Relaxed crystal structures

VMo5B4 (P4/m), relaxed in r2SCAN:
{"group": "P4/m", "cell": {"a": 5.945, "c": 3.133}, "sites": [["V", "1a", 0, 0, 0], ["Mo", "1c", 0.5, 0.5, 0], ["Mo", "4k", 0.1717, 0.3199, 0.5], ["B", "4j", 0.112, 0.6138, 0]]}

MoCoB2 (Pnma), relaxed in PBEsol:
{"group": "Pnma", "cell": {"a": 5.822, "b": 3.096, "c": 7.929}, "sites": [["Mo", "4c", 0.1318, 0.25, 0.1278], ["Co", "4c", 0.4879, 0.25, 0.8855], ["B", "4c", 0.7329, 0.25, 0.0789], ["B", "4c", 0.1618, 0.25, 0.8265]]}
